Relaxed structures: Fm-3m LuN(100) on Pmc21 InGaN2(010) [wurtzite (10-10)]

5 cells of LuN(100) on 3 of InGaN2(010), with [011] along [100]; the film is strained by +0.2% and −1.9% in the plane and +0.5% along its normal. The learned potential PET-MAD placed the film on the substrate, for up to three pairs of terminations. DFT then relaxed up to 6 Å on each side of the interface, with the rest of the substrate held and the rest of the film rigid, and the same atoms of each slab alone.

The interface (24 Ga, 24 In, 50 Lu and 98 N atoms), relaxed in r2SCAN+rVV10:
196
Lattice="3.3411 0 0 0 16.349 0 0 0 60.48" pbc="T T F"
N 0.001 3.218 7.756
N 0.001 8.668 7.756
N 0.001 14.117 7.756
In 3.34 5.247 7.982
In 3.34 10.697 7.982
In 3.34 16.146 7.982
Ga 1.672 2.714 8.594
Ga 1.672 8.164 8.594
Ga 1.672 13.613 8.594
N 1.669 0.776 8.796
N 1.669 6.226 8.796
N 1.669 11.676 8.796
N 1.67 3.503 10.448
N 1.67 8.953 10.448
N 1.67 14.402 10.448
Ga 1.671 5.433 10.619
Ga 1.671 10.883 10.619
Ga 1.671 16.332 10.619
N 0 0.567 11.472
In 0 2.741 11.517
N 0 6.016 11.472
In 0 8.19 11.517
N 0 11.466 11.472
In 0 13.64 11.517
In 0 -0.001 13.553
N 0 3.278 13.619
In 0 5.449 13.553
N 0 8.728 13.619
In 0 10.898 13.553
N 0 14.177 13.619
Ga 1.671 2.717 14.528
Ga 1.671 8.167 14.528
Ga 1.671 13.617 14.528
N 1.671 0.774 14.627
N 1.671 6.223 14.627
N 1.671 11.673 14.627
N 1.671 3.499 16.305
N 1.671 8.948 16.305
N 1.671 14.398 16.305
Ga 1.671 5.442 16.403
Ga 1.671 10.892 16.403
Ga 1.671 16.341 16.403
N 0 0.553 17.312
N 0 6.003 17.312
N 0 11.453 17.312
In 0 2.724 17.378
In 0 8.173 17.378
In 0 13.623 17.378
In 0 -0.001 19.402
In 0 5.449 19.402
In 0 10.898 19.402
N 0 3.278 19.468
N 0 8.728 19.468
N 0 14.177 19.468
Ga 1.671 2.717 20.377
Ga 1.671 8.167 20.377
Ga 1.671 13.617 20.377
N 1.671 0.774 20.475
N 1.671 6.223 20.475
N 1.671 11.673 20.475
N 1.671 3.499 22.153
N 1.671 8.948 22.153
N 1.671 14.398 22.153
Ga 1.671 5.442 22.252
Ga 1.671 10.892 22.252
Ga 1.671 16.341 22.252
N 0 0.553 23.161
In 0 2.724 23.227
N 0 6.003 23.161
In 0 8.173 23.227
N 0 11.453 23.161
In 0 13.623 23.227
In 3.336 16.311 25.23
N 0.044 3.321 25.294
In 0.011 5.502 25.258
In 0.004 10.894 25.279
N 0.07 14.153 25.299
N 0.077 8.718 25.35
Ga 1.719 2.717 26.125
Ga 1.746 13.566 26.188
N 1.661 0.791 26.261
N 1.678 6.237 26.35
Ga 1.758 8.195 26.284
N 1.667 11.64 26.366
N 1.789 3.443 27.944
N 1.862 14.438 27.898
Ga 1.644 16.335 28.033
Ga 1.643 5.387 28.108
N 1.872 8.983 28.12
Ga 1.625 10.983 28.248
In 0.154 2.528 28.842
N 3.269 0.425 29
N 3.288 5.886 29.01
In 0.239 13.738 28.996
In 0.267 7.993 29.066
N 3.249 11.618 29.11
Lu 2.7 5.844 31.235
N 0.872 14.101 31.226
Lu 2.7 15.892 31.269
N 0.905 7.632 31.37
Lu 2.644 12.296 31.363
N 0.963 4.248 31.566
Lu 2.583 9.249 31.64
N 1.003 1.082 31.666
Lu 2.601 2.656 31.721
N 0.98 10.783 31.711
Lu 0.951 14.102 33.74
N 2.633 5.942 33.835
Lu 0.948 7.533 33.829
N 2.632 12.488 33.822
N 2.641 15.713 33.802
Lu 0.966 0.966 33.876
N 2.631 2.672 33.898
Lu 0.961 4.338 33.863
N 2.621 9.164 33.86
Lu 0.952 10.871 33.888
N 0.958 1.023 36.205
Lu 2.629 2.658 36.205
N 0.958 4.293 36.205
Lu 2.629 5.928 36.205
N 0.958 7.562 36.205
Lu 2.629 9.197 36.205
N 0.958 10.832 36.205
Lu 2.629 12.467 36.205
N 0.958 14.102 36.205
Lu 2.629 15.737 36.205
Lu 0.958 1.023 38.574
N 2.629 2.658 38.574
Lu 0.958 4.293 38.574
N 2.629 5.928 38.574
Lu 0.958 7.562 38.574
N 2.629 9.197 38.574
Lu 0.958 10.832 38.574
N 2.629 12.467 38.574
Lu 0.958 14.102 38.574
N 2.629 15.737 38.574
N 0.958 1.023 40.944
Lu 2.629 2.658 40.944
N 0.958 4.293 40.944
Lu 2.629 5.928 40.944
N 0.958 7.562 40.944
Lu 2.629 9.197 40.944
N 0.958 10.832 40.944
Lu 2.629 12.467 40.944
N 0.958 14.102 40.944
Lu 2.629 15.737 40.944
Lu 0.958 1.023 43.314
N 2.629 2.658 43.314
Lu 0.958 4.293 43.314
N 2.629 5.928 43.314
Lu 0.958 7.562 43.314
N 2.629 9.197 43.314
Lu 0.958 10.832 43.314
N 2.629 12.467 43.314
Lu 0.958 14.102 43.314
N 2.629 15.737 43.314
N 0.958 1.023 45.684
Lu 2.629 2.658 45.684
N 0.958 4.293 45.684
Lu 2.629 5.928 45.684
N 0.958 7.562 45.684
Lu 2.629 9.197 45.684
N 0.958 10.832 45.684
Lu 2.629 12.467 45.684
N 0.958 14.102 45.684
Lu 2.629 15.737 45.684
Lu 0.958 1.023 48.054
N 2.629 2.658 48.054
Lu 0.958 4.293 48.054
N 2.629 5.928 48.054
Lu 0.958 7.562 48.054
N 2.629 9.197 48.054
Lu 0.958 10.832 48.054
N 2.629 12.467 48.054
Lu 0.958 14.102 48.054
N 2.629 15.737 48.054
N 0.958 1.025 50.418
Lu 2.63 2.657 50.4
N 0.958 4.295 50.418
Lu 2.63 5.926 50.4
N 0.958 7.565 50.418
Lu 2.63 9.196 50.4
N 0.958 10.835 50.418
Lu 2.63 12.466 50.4
N 0.958 14.104 50.418
Lu 2.63 15.736 50.4
Lu 0.959 1.024 52.71
N 2.63 2.659 52.707
Lu 0.959 4.293 52.71
N 2.63 5.929 52.707
Lu 0.959 7.563 52.71
N 2.63 9.198 52.707
Lu 0.959 10.833 52.71
N 2.63 12.468 52.707
Lu 0.959 14.103 52.71
N 2.63 15.738 52.707

The strained slab of Fm-3m LuN(100) alone (50 Lu and 50 N atoms), relaxed in r2SCAN+rVV10:
100
Lattice="3.3411 0 0 0 16.349 0 0 0 34.56" pbc="T T F"
N 1.108 0.98 6.719
Lu 2.779 2.615 6.691
N 1.108 4.25 6.719
Lu 2.779 5.885 6.691
N 1.108 7.52 6.719
Lu 2.779 9.155 6.691
N 1.108 10.79 6.719
Lu 2.779 12.424 6.691
N 1.108 14.06 6.719
Lu 2.779 15.694 6.691
Lu 1.108 0.98 8.999
N 2.779 2.615 8.984
Lu 1.108 4.249 8.999
N 2.779 5.885 8.984
Lu 1.108 7.519 8.999
N 2.779 9.155 8.984
Lu 1.108 10.789 8.999
N 2.779 12.425 8.984
Lu 1.108 14.059 8.999
N 2.779 15.694 8.984
N 1.108 0.98 11.357
Lu 2.779 2.615 11.357
N 1.108 4.25 11.357
Lu 2.779 5.885 11.357
N 1.108 7.52 11.357
Lu 2.779 9.154 11.357
N 1.108 10.789 11.357
Lu 2.779 12.424 11.357
N 1.108 14.059 11.357
Lu 2.779 15.694 11.357
Lu 1.108 0.98 13.726
N 2.779 2.615 13.726
Lu 1.108 4.25 13.726
N 2.779 5.885 13.726
Lu 1.108 7.52 13.726
N 2.779 9.154 13.726
Lu 1.108 10.789 13.726
N 2.779 12.424 13.726
Lu 1.108 14.059 13.726
N 2.779 15.694 13.726
N 1.108 0.98 16.096
Lu 2.779 2.615 16.096
N 1.108 4.25 16.096
Lu 2.779 5.885 16.096
N 1.108 7.52 16.096
Lu 2.779 9.154 16.096
N 1.108 10.789 16.096
Lu 2.779 12.424 16.096
N 1.108 14.059 16.096
Lu 2.779 15.694 16.096
Lu 1.108 0.98 18.466
N 2.779 2.615 18.466
Lu 1.108 4.25 18.466
N 2.779 5.885 18.466
Lu 1.108 7.52 18.466
N 2.779 9.154 18.466
Lu 1.108 10.789 18.466
N 2.779 12.424 18.466
Lu 1.108 14.059 18.466
N 2.779 15.694 18.466
N 1.108 0.98 20.836
Lu 2.779 2.615 20.836
N 1.108 4.25 20.836
Lu 2.779 5.885 20.836
N 1.108 7.52 20.836
Lu 2.779 9.154 20.836
N 1.108 10.789 20.836
Lu 2.779 12.424 20.836
N 1.108 14.059 20.836
Lu 2.779 15.694 20.836
Lu 1.108 0.98 23.206
N 2.779 2.615 23.206
Lu 1.108 4.25 23.206
N 2.779 5.885 23.206
Lu 1.108 7.52 23.206
N 2.779 9.154 23.206
Lu 1.108 10.789 23.206
N 2.779 12.424 23.206
Lu 1.108 14.059 23.206
N 2.779 15.694 23.206
N 1.108 0.982 25.57
Lu 2.78 2.614 25.552
N 1.108 4.252 25.57
Lu 2.78 5.883 25.552
N 1.108 7.522 25.57
Lu 2.78 9.153 25.552
N 1.108 10.792 25.57
Lu 2.78 12.423 25.552
N 1.108 14.061 25.57
Lu 2.78 15.693 25.552
Lu 1.109 0.981 27.862
N 2.78 2.616 27.858
Lu 1.109 4.25 27.862
N 2.78 5.886 27.858
Lu 1.109 7.52 27.862
N 2.78 9.155 27.858
Lu 1.109 10.79 27.862
N 2.78 12.425 27.858
Lu 1.109 14.06 27.862
N 2.78 15.695 27.858

The interface (24 Ga, 24 In, 50 Lu and 98 N atoms), relaxed in r2SCAN+rVV10:
196
Lattice="3.3411 0 0 0 16.349 0 0 0 60.48" pbc="T T F"
N 1.67 3.511 7.774
N 1.67 8.96 7.774
N 1.67 14.41 7.774
Ga 1.668 5.277 8.14
Ga 1.668 10.726 8.14
Ga 1.668 16.176 8.14
N 3.338 0.595 8.723
In 0.001 2.744 8.721
N 3.338 6.044 8.723
In 0.001 8.194 8.721
N 3.338 11.494 8.723
In 0.001 13.643 8.721
N 3.34 3.261 10.885
In 3.338 5.421 10.875
N 3.34 8.711 10.885
In 3.338 10.87 10.875
N 3.34 14.161 10.885
In 3.338 16.32 10.875
Ga 1.67 2.728 11.787
Ga 1.67 8.178 11.787
Ga 1.67 13.627 11.787
N 1.668 0.78 11.897
N 1.668 6.23 11.897
N 1.668 11.679 11.897
N 1.671 3.499 13.576
N 1.671 8.948 13.576
N 1.671 14.398 13.576
Ga 1.671 5.442 13.675
Ga 1.671 10.892 13.675
Ga 1.671 16.341 13.675
N 0 0.553 14.584
In 0 2.724 14.65
N 0 6.003 14.584
In 0 8.173 14.65
N 0 11.453 14.584
In 0 13.623 14.65
In 0 -0.001 16.673
N 0 3.278 16.739
In 0 5.449 16.673
N 0 8.728 16.739
In 0 10.898 16.673
N 0 14.177 16.739
Ga 1.671 2.717 17.648
Ga 1.671 8.167 17.648
Ga 1.671 13.617 17.648
N 1.671 0.774 17.747
N 1.671 6.223 17.747
N 1.671 11.673 17.747
N 1.671 3.499 19.425
N 1.671 8.948 19.425
N 1.671 14.398 19.425
Ga 1.671 5.442 19.523
Ga 1.671 10.892 19.523
Ga 1.671 16.341 19.523
N 0 0.553 20.432
N 0 6.003 20.432
N 0 11.453 20.432
In 0 2.724 20.498
In 0 8.173 20.498
In 0 13.623 20.498
In 0 -0.001 22.522
In 0 5.449 22.522
In 0 10.898 22.522
N 0 3.278 22.588
N 0 8.728 22.588
N 0 14.177 22.588
Ga 1.671 2.717 23.497
Ga 1.671 8.167 23.497
Ga 1.671 13.617 23.497
N 1.671 0.774 23.595
N 1.671 6.223 23.595
N 1.671 11.673 23.595
N 1.666 3.492 25.269
Ga 1.684 5.429 25.301
N 1.651 8.97 25.307
N 1.663 14.34 25.326
Ga 1.684 10.928 25.387
Ga 1.704 16.29 25.372
N 0.016 6.083 26.081
N 0.045 0.484 26.264
In 3.332 2.625 26.285
N 0.021 11.433 26.314
In 3.314 8.206 26.385
In 3.324 13.626 26.48
In 0.084 5.397 28.035
N 3.319 3.328 28.312
In 0.214 0.155 28.431
In 0.105 10.733 28.386
N 3.256 14.32 28.638
N 3.238 8.521 28.688
Ga 1.619 2.964 29.226
N 1.764 5.813 29.233
N 1.897 1.08 29.327
N 1.779 11.657 29.295
Ga 1.527 7.669 29.439
Ga 1.546 13.534 29.396
Lu 2.98 5.286 31.195
N 1.383 3.538 31.259
Lu 2.98 1.769 31.409
Lu 2.959 11.735 31.38
N 1.333 13.488 31.447
N 1.334 7.11 31.487
Lu 2.985 15.083 31.625
Lu 3.032 8.659 31.685
N 1.311 10.175 31.709
N 1.25 0.233 31.78
Lu 1.334 3.615 33.71
N 2.995 5.257 33.672
N 2.986 2.013 33.819
Lu 1.333 6.878 33.806
Lu 1.322 0.371 33.911
N 3 8.52 33.895
Lu 1.327 10.217 33.905
N 2.986 11.822 33.857
Lu 1.323 13.424 33.855
N 2.984 15.027 33.891
N 1.323 0.355 36.206
Lu 2.993 1.99 36.206
N 1.323 3.625 36.206
Lu 2.993 5.26 36.206
N 1.323 6.895 36.206
Lu 2.993 8.53 36.206
N 1.323 10.165 36.206
Lu 2.993 11.8 36.206
N 1.323 13.434 36.206
Lu 2.993 15.069 36.206
Lu 1.323 0.355 38.576
N 2.993 1.99 38.576
Lu 1.323 3.625 38.576
N 2.993 5.26 38.576
Lu 1.323 6.895 38.576
N 2.993 8.53 38.576
Lu 1.323 10.165 38.576
N 2.993 11.8 38.576
Lu 1.323 13.434 38.576
N 2.993 15.069 38.576
N 1.323 0.355 40.946
Lu 2.993 1.99 40.946
N 1.323 3.625 40.946
Lu 2.993 5.26 40.946
N 1.323 6.895 40.946
Lu 2.993 8.53 40.946
N 1.323 10.165 40.946
Lu 2.993 11.8 40.946
N 1.323 13.434 40.946
Lu 2.993 15.069 40.946
Lu 1.323 0.355 43.316
N 2.993 1.99 43.316
Lu 1.323 3.625 43.316
N 2.993 5.26 43.316
Lu 1.323 6.895 43.316
N 2.993 8.53 43.316
Lu 1.323 10.165 43.316
N 2.993 11.8 43.316
Lu 1.323 13.434 43.316
N 2.993 15.069 43.316
N 1.323 0.355 45.685
Lu 2.993 1.99 45.685
N 1.323 3.625 45.685
Lu 2.993 5.26 45.685
N 1.323 6.895 45.685
Lu 2.993 8.53 45.685
N 1.323 10.165 45.685
Lu 2.993 11.8 45.685
N 1.323 13.434 45.685
Lu 2.993 15.069 45.685
Lu 1.323 0.355 48.055
N 2.993 1.99 48.055
Lu 1.323 3.625 48.055
N 2.993 5.26 48.055
Lu 1.323 6.895 48.055
N 2.993 8.53 48.055
Lu 1.323 10.165 48.055
N 2.993 11.8 48.055
Lu 1.323 13.434 48.055
N 2.993 15.069 48.055
N 1.323 0.358 50.42
Lu 2.994 1.989 50.402
N 1.323 3.627 50.42
Lu 2.994 5.259 50.402
N 1.323 6.897 50.42
Lu 2.994 8.529 50.402
N 1.323 10.167 50.42
Lu 2.994 11.798 50.402
N 1.323 13.437 50.42
Lu 2.994 15.068 50.402
Lu 1.324 0.356 52.711
N 2.994 1.991 52.708
Lu 1.324 3.626 52.711
N 2.994 5.261 52.708
Lu 1.324 6.895 52.711
N 2.994 8.531 52.708
Lu 1.324 10.165 52.711
N 2.994 11.801 52.708
Lu 1.324 13.435 52.711
N 2.994 15.07 52.708
